Relaxed structures: Pm-3m Fe4N(110) on Imm2 Cu2SnTe3(010)

4 cells of Fe4N(110) on 3 of Cu2SnTe3(010), with [001] along [10-1]; the film is strained by −0.6% and −2.4% in the plane and +1.7% along its normal. The learned potential PET-MAD placed the film on the substrate, for up to three pairs of terminations. DFT then relaxed up to 6 Å on each side of the interface, with the rest of the substrate held and the rest of the film rigid, and the same atoms of each slab alone.

The interface (12 Cu, 80 Fe, 20 N, 6 Sn and 18 Te atoms), relaxed in r2SCAN+rVV10:
136
Lattice="4.3494 6.0386 0 -8.6988 6.0386 0 0 0 38.4" pbc="T T F"
Te -2.185 4.525 6.847
Te 2.164 4.525 6.847
Te -2.185 10.563 6.847
Cu -4.359 5.583 7.556
Cu -0.01 5.583 7.556
Cu -4.359 11.622 7.556
Te -0.007 1.366 9.296
Sn -2.182 3.203 9.251
Sn 2.167 3.203 9.251
Te -4.356 7.404 9.296
Te -0.007 7.404 9.296
Sn -2.182 9.242 9.251
Cu 0 0.004 11.483
Cu -4.349 6.043 11.483
Cu 0 6.043 11.483
Te -6.524 4.703 11.602
Te -2.175 4.703 11.602
Te 2.175 4.703 11.602
Cu 1.934 2.721 13.148
Te -4.425 7.852 13.28
Te 0.025 7.708 13.389
Cu -2.177 8.999 13.448
Cu -2.109 2.933 13.49
Te -0.069 1.375 13.729
Sn 0.762 5.702 15.219
Sn -4.23 6.063 15.351
Te -1.917 4.498 15.542
Te -1.906 10.168 15.714
Sn -8.066 6.256 16.505
Te -5.05 9.687 17.431
Te 0.308 7.458 17.691
Te 0.036 3.183 18.172
Cu -2.118 4.604 18.218
Te -4.158 6.137 18.28
Cu -2.453 9.528 18.31
Cu -6.499 7.593 18.427
Fe -4.461 3.641 19.41
Fe -1.912 7.179 19.427
Fe -2.176 2.228 19.469
Fe 0.217 5.543 19.501
Fe 2.174 4.096 19.678
Fe -4.111 8.317 19.73
Fe 0.002 1.089 19.817
Fe -6.133 5.436 19.875
Fe -2.123 4.71 20.768
N -3.204 3.178 20.883
N -1.015 6.21 20.915
N -5.333 9.257 20.945
Fe 0.075 3.256 20.976
N -7.496 6.21 20.969
Fe 2.25 6.217 21.042
Fe -2.057 9.191 20.998
Fe -4.211 10.734 21.02
Fe -4.176 6.228 21.101
Fe 0.125 7.667 21.134
Fe -6.43 7.757 21.061
Fe -2.025 2.542 22.267
Fe 2.253 3.943 22.337
Fe -4.245 4.011 22.265
Fe 0.014 5.381 22.308
Fe -2.131 6.92 22.294
Fe 0.091 0.901 22.365
Fe -6.464 5.474 22.398
Fe -4.289 8.521 22.373
N -1.031 1.689 23.691
Fe 0.082 3.176 23.722
N -5.35 4.686 23.702
Fe -2.123 4.707 23.677
N 1.148 4.702 23.695
Fe -4.297 6.226 23.741
Fe 2.222 6.224 23.702
Fe -6.457 7.725 23.73
N -3.179 7.718 23.697
Fe 0.075 7.719 23.686
Fe -2.086 9.216 23.716
Fe -4.294 10.731 23.749
Fe 0.062 0.916 25.067
Fe -2.112 2.426 25.067
Fe -4.287 3.936 25.067
Fe 2.237 3.936 25.067
Fe -6.462 5.445 25.067
Fe 0.062 5.445 25.067
Fe -2.112 6.955 25.067
Fe -4.287 8.465 25.067
N -3.2 3.181 26.429
Fe 0.063 3.181 26.429
Fe -2.112 4.691 26.429
N -7.549 6.2 26.429
Fe -4.287 6.2 26.429
N -1.025 6.2 26.429
Fe 2.237 6.2 26.429
Fe -6.462 7.71 26.429
Fe 0.062 7.71 26.429
N -5.374 9.22 26.429
Fe -2.112 9.22 26.429
Fe -4.287 10.729 26.429
Fe 0.062 0.916 27.791
Fe -2.112 2.426 27.791
Fe -4.287 3.936 27.791
Fe 2.237 3.936 27.791
Fe -6.462 5.445 27.791
Fe 0.062 5.445 27.791
Fe -2.112 6.955 27.791
Fe -4.287 8.465 27.791
N -1.025 1.671 29.153
Fe 0.063 3.181 29.153
N -5.374 4.691 29.153
Fe -2.112 4.691 29.153
N 1.15 4.691 29.153
Fe -4.287 6.2 29.153
Fe 2.237 6.2 29.153
Fe -6.462 7.71 29.153
N -3.2 7.71 29.153
Fe 0.062 7.71 29.153
Fe -2.112 9.22 29.153
Fe -4.287 10.729 29.153
Fe 0.062 0.916 30.515
Fe -2.112 2.426 30.515
Fe -4.287 3.936 30.515
Fe 2.237 3.936 30.515
Fe -6.462 5.445 30.515
Fe 0.062 5.445 30.515
Fe -2.112 6.955 30.515
Fe -4.287 8.465 30.515
N -3.2 3.181 31.877
Fe 0.063 3.181 31.877
Fe -2.112 4.691 31.877
N -7.549 6.2 31.877
Fe -4.287 6.2 31.877
N -1.025 6.2 31.877
Fe 2.237 6.2 31.877
Fe -6.462 7.71 31.877
Fe 0.062 7.71 31.877
N -5.374 9.22 31.877
Fe -2.112 9.22 31.877
Fe -4.287 10.729 31.877

The strained slab of Pm-3m Fe4N(110) alone (80 Fe and 20 N atoms), relaxed in r2SCAN+rVV10:
100
Lattice="4.3494 6.0386 0 -8.6988 6.0386 0 0 0 25.6" pbc="T T F"
Fe -0.042 0.957 6.742
Fe -1.941 2.261 6.743
Fe -4.391 3.976 6.742
Fe 2.133 3.976 6.742
Fe -6.29 5.28 6.743
Fe 0.234 5.28 6.743
Fe -2.216 6.995 6.742
Fe -4.116 8.3 6.743
N -3.166 3.119 7.934
N -7.515 6.138 7.934
N -0.991 6.139 7.934
N -5.341 9.158 7.934
Fe 0.096 3.119 8.02
Fe -2.078 4.629 8.04
Fe -4.253 6.138 8.02
Fe 2.271 6.138 8.02
Fe -6.428 7.648 8.04
Fe 0.096 7.648 8.04
Fe -2.079 9.157 8.02
Fe -4.253 10.667 8.04
Fe 0.105 0.842 9.387
Fe -2.088 2.378 9.387
Fe -4.244 3.861 9.387
Fe 2.28 3.861 9.387
Fe -6.438 5.398 9.387
Fe 0.086 5.398 9.387
Fe -2.069 6.88 9.387
Fe -4.263 8.417 9.387
N -0.991 1.61 10.748
N -5.341 4.629 10.748
N 1.183 4.629 10.748
N -3.166 7.649 10.748
Fe 0.096 3.12 10.753
Fe -2.079 4.629 10.755
Fe -4.253 6.139 10.753
Fe 2.271 6.139 10.753
Fe -6.428 7.649 10.755
Fe 0.096 7.649 10.755
Fe -2.079 9.158 10.753
Fe -4.253 10.668 10.755
Fe 0.096 0.855 12.119
Fe -2.079 2.365 12.119
Fe -4.253 3.874 12.119
Fe 2.271 3.874 12.119
Fe -6.428 5.384 12.119
Fe 0.096 5.384 12.119
Fe -2.079 6.894 12.119
Fe -4.253 8.403 12.119
N -3.166 3.119 13.481
Fe 0.096 3.119 13.481
Fe -2.078 4.629 13.481
N -7.515 6.139 13.481
Fe -4.253 6.139 13.481
N -0.991 6.139 13.481
Fe 2.271 6.139 13.481
Fe -6.428 7.649 13.481
Fe 0.096 7.648 13.481
N -5.341 9.158 13.481
Fe -2.078 9.158 13.481
Fe -4.253 10.668 13.481
Fe 0.096 0.855 14.843
Fe -2.079 2.365 14.843
Fe -4.253 3.874 14.843
Fe 2.271 3.874 14.843
Fe -6.428 5.384 14.843
Fe 0.096 5.384 14.843
Fe -2.079 6.894 14.843
Fe -4.253 8.403 14.843
N -0.991 1.61 16.205
Fe 0.096 3.119 16.205
N -5.341 4.629 16.205
Fe -2.078 4.629 16.205
N 1.183 4.629 16.205
Fe -4.253 6.139 16.205
Fe 2.271 6.139 16.205
Fe -6.428 7.649 16.205
N -3.166 7.649 16.205
Fe 0.096 7.648 16.205
Fe -2.078 9.158 16.205
Fe -4.253 10.668 16.205
Fe 0.096 0.855 17.567
Fe -2.079 2.365 17.567
Fe -4.253 3.874 17.567
Fe 2.271 3.874 17.567
Fe -6.428 5.384 17.567
Fe 0.096 5.384 17.567
Fe -2.079 6.894 17.567
Fe -4.253 8.403 17.567
N -3.166 3.119 18.929
Fe 0.096 3.119 18.929
Fe -2.078 4.629 18.929
N -7.515 6.139 18.929
Fe -4.253 6.139 18.929
N -0.991 6.139 18.929
Fe 2.271 6.139 18.929
Fe -6.428 7.649 18.929
Fe 0.096 7.648 18.929
N -5.341 9.158 18.929
Fe -2.078 9.158 18.929
Fe -4.253 10.668 18.929

The interface (12 Cu, 80 Fe, 20 N, 6 Sn and 18 Te atoms), relaxed in r2SCAN+rVV10:
136
Lattice="4.3494 6.0386 0 -8.6988 6.0386 0 0 0 40.32" pbc="T T F"
Te -2.185 4.525 7.379
Te 2.164 4.525 7.379
Te -2.185 10.563 7.379
Cu -4.359 5.583 8.088
Cu -0.01 5.583 8.088
Cu -4.359 11.622 8.088
Te -0.007 1.366 9.828
Sn -2.182 3.203 9.783
Sn 2.167 3.203 9.783
Te -4.356 7.404 9.828
Te -0.007 7.404 9.828
Sn -2.182 9.242 9.783
Cu 0 0.004 12.015
Cu -4.349 6.043 12.015
Cu 0 6.043 12.015
Te -6.524 4.703 12.134
Te -2.175 4.703 12.134
Te 2.175 4.703 12.134
Te -4.347 7.801 13.818
Cu -2.162 2.841 13.886
Cu -2.063 8.933 13.936
Te 0.089 1.674 13.972
Cu 2.207 3.075 14.097
Te 0.05 7.554 14.142
Te -2.175 4.471 15.903
Sn -4.402 6.073 15.952
Te -2.257 10.373 16.096
Te 2.508 4.421 16.288
Sn 0.114 0.488 16.548
Sn -0.781 7.07 16.941
Cu -4.239 10.24 18.043
Cu -2.034 4.833 18.343
Te -4.27 7.501 18.401
Cu -1.999 9.203 18.36
Te 1.747 6.758 18.541
Te 0.131 3.302 18.561
Fe 0.02 0.748 19.382
Fe -4.188 3.869 19.472
Fe 2.404 4.263 19.506
Fe -1.932 7.032 19.57
N -7.243 6.231 20.557
Fe -6.057 7.668 20.633
Fe -3.829 10.651 20.576
N -2.852 3.219 20.698
Fe -1.616 4.611 20.7
Fe -3.886 6.119 20.731
N -0.682 6.235 20.711
Fe 0.475 7.694 20.733
N -5.101 9.298 20.657
Fe -1.664 9.182 20.893
Fe 2.603 6.191 20.984
Fe 0.515 3.131 21.062
Fe -6.122 5.501 21.911
Fe -3.954 8.489 21.949
Fe 0.414 0.886 22.069
Fe -1.779 2.473 22.06
Fe -3.906 4.013 22.097
Fe 0.398 5.484 22.062
Fe -1.764 6.972 22.12
Fe 2.636 3.944 22.157
N -0.696 1.724 23.44
Fe -1.77 4.735 23.413
N -5.078 4.798 23.399
Fe -3.994 6.306 23.417
Fe -6.165 7.774 23.362
N -2.896 7.806 23.41
Fe 0.357 7.826 23.425
Fe -3.951 10.782 23.387
Fe 0.415 3.214 23.532
N 1.467 4.757 23.466
Fe 2.546 6.275 23.505
Fe -1.815 9.328 23.479
Fe 0.364 0.98 24.807
Fe -1.816 2.525 24.798
Fe 2.542 4.047 24.833
Fe -3.984 4.092 24.807
Fe -6.168 5.591 24.758
Fe 0.354 5.569 24.792
Fe -1.835 7.056 24.807
Fe -4.021 8.566 24.761
N -2.897 3.295 26.168
Fe 0.365 3.295 26.168
Fe -1.81 4.805 26.168
N -7.246 6.314 26.168
Fe -3.984 6.314 26.168
N -0.722 6.314 26.168
Fe 2.54 6.314 26.168
Fe -6.159 7.824 26.168
Fe 0.365 7.824 26.168
N -5.072 9.334 26.168
Fe -1.81 9.334 26.168
Fe -3.984 10.843 26.168
Fe 0.365 1.031 27.529
Fe -1.81 2.54 27.529
Fe -3.984 4.05 27.529
Fe 2.54 4.05 27.529
Fe -6.159 5.56 27.529
Fe 0.365 5.56 27.529
Fe -1.81 7.069 27.529
Fe -3.984 8.579 27.529
N -0.722 1.785 28.891
Fe 0.365 3.295 28.891
N -5.072 4.805 28.891
Fe -1.81 4.805 28.891
N 1.453 4.805 28.891
Fe -3.984 6.314 28.891
Fe 2.54 6.314 28.891
Fe -6.159 7.824 28.891
N -2.897 7.824 28.891
Fe 0.365 7.824 28.891
Fe -1.81 9.334 28.891
Fe -3.984 10.843 28.891
Fe 0.365 1.031 30.253
Fe -1.81 2.54 30.253
Fe -3.984 4.05 30.253
Fe 2.54 4.05 30.253
Fe -6.159 5.56 30.253
Fe 0.365 5.56 30.253
Fe -1.81 7.069 30.253
Fe -3.984 8.579 30.253
N -2.897 3.295 31.615
Fe 0.365 3.295 31.615
Fe -1.81 4.805 31.615
N -7.246 6.314 31.615
Fe -3.984 6.314 31.615
N -0.722 6.314 31.615
Fe 2.54 6.314 31.615
Fe -6.159 7.824 31.615
Fe 0.365 7.824 31.615
N -5.072 9.334 31.615
Fe -1.81 9.334 31.615
Fe -3.984 10.843 31.615
Fe 0.365 1.031 32.977
Fe -3.984 4.05 32.977
Fe 2.54 4.05 32.977
Fe -1.81 7.069 32.977

The strained slab of Pm-3m Fe4N(110) alone (80 Fe and 20 N atoms), relaxed in r2SCAN+rVV10:
100
Lattice="4.3494 6.0386 0 -8.6988 6.0386 0 0 0 26.88" pbc="T T F"
Fe 0.119 1.176 7.027
Fe -4.23 4.195 7.027
Fe 2.294 4.195 7.027
Fe -2.056 7.214 7.027
N -2.809 3.218 7.86
N -7.158 6.237 7.86
N -0.634 6.237 7.86
N -4.984 9.257 7.86
Fe -1.707 4.716 7.995
Fe -6.057 7.735 7.995
Fe 0.467 7.736 7.995
Fe -3.882 10.755 7.995
Fe 0.561 3.153 8.342
Fe -3.788 6.172 8.342
Fe 2.736 6.172 8.342
Fe -1.614 9.192 8.342
Fe -1.691 2.48 9.205
Fe -6.04 5.499 9.205
Fe 0.484 5.5 9.205
Fe -3.866 8.519 9.205
Fe 0.525 0.922 9.47
Fe -3.824 3.941 9.47
Fe 2.7 3.942 9.47
Fe -1.65 6.961 9.47
N -0.677 1.786 10.713
N -5.027 4.806 10.713
Fe -1.735 4.776 10.671
N 1.497 4.806 10.713
Fe -6.084 7.796 10.671
N -2.852 7.825 10.713
Fe 0.44 7.796 10.671
Fe -3.909 10.815 10.671
Fe 0.418 3.291 10.787
Fe -3.931 6.31 10.787
Fe 2.593 6.31 10.787
Fe -1.756 9.329 10.787
Fe -1.804 2.58 12.037
Fe -6.153 5.599 12.037
Fe 0.371 5.599 12.037
Fe -3.978 8.619 12.037
Fe 0.384 1.053 12.102
Fe -3.966 4.072 12.102
Fe 2.558 4.072 12.102
Fe -1.791 7.092 12.102
N -2.871 3.318 13.44
Fe 0.391 3.318 13.44
Fe -1.784 4.828 13.44
N -7.221 6.338 13.44
Fe -3.959 6.338 13.44
N -0.697 6.338 13.44
Fe 2.565 6.338 13.44
Fe -6.133 7.847 13.44
Fe 0.391 7.847 13.44
N -5.046 9.357 13.44
Fe -1.784 9.357 13.44
Fe -3.959 10.866 13.44
Fe 0.391 1.054 14.802
Fe -1.784 2.563 14.802
Fe -3.959 4.073 14.802
Fe 2.565 4.073 14.802
Fe -6.133 5.583 14.802
Fe 0.391 5.583 14.802
Fe -1.784 7.092 14.802
Fe -3.959 8.602 14.802
N -0.697 1.809 16.164
Fe 0.391 3.318 16.164
N -5.046 4.828 16.164
Fe -1.784 4.828 16.164
N 1.478 4.828 16.164
Fe -3.959 6.338 16.164
Fe 2.565 6.338 16.164
Fe -6.133 7.847 16.164
N -2.871 7.847 16.164
Fe 0.391 7.847 16.164
Fe -1.784 9.357 16.164
Fe -3.959 10.866 16.164
Fe 0.391 1.054 17.526
Fe -1.784 2.563 17.526
Fe -3.959 4.073 17.526
Fe 2.565 4.073 17.526
Fe -6.133 5.583 17.526
Fe 0.391 5.583 17.526
Fe -1.784 7.092 17.526
Fe -3.959 8.602 17.526
N -2.871 3.318 18.888
Fe 0.391 3.318 18.888
Fe -1.784 4.828 18.888
N -7.221 6.338 18.888
Fe -3.959 6.338 18.888
N -0.697 6.338 18.888
Fe 2.565 6.338 18.888
Fe -6.133 7.847 18.888
Fe 0.391 7.847 18.888
N -5.046 9.357 18.888
Fe -1.784 9.357 18.888
Fe -3.959 10.866 18.888
Fe 0.391 1.054 20.25
Fe -3.959 4.073 20.25
Fe 2.565 4.073 20.25
Fe -1.784 7.092 20.25
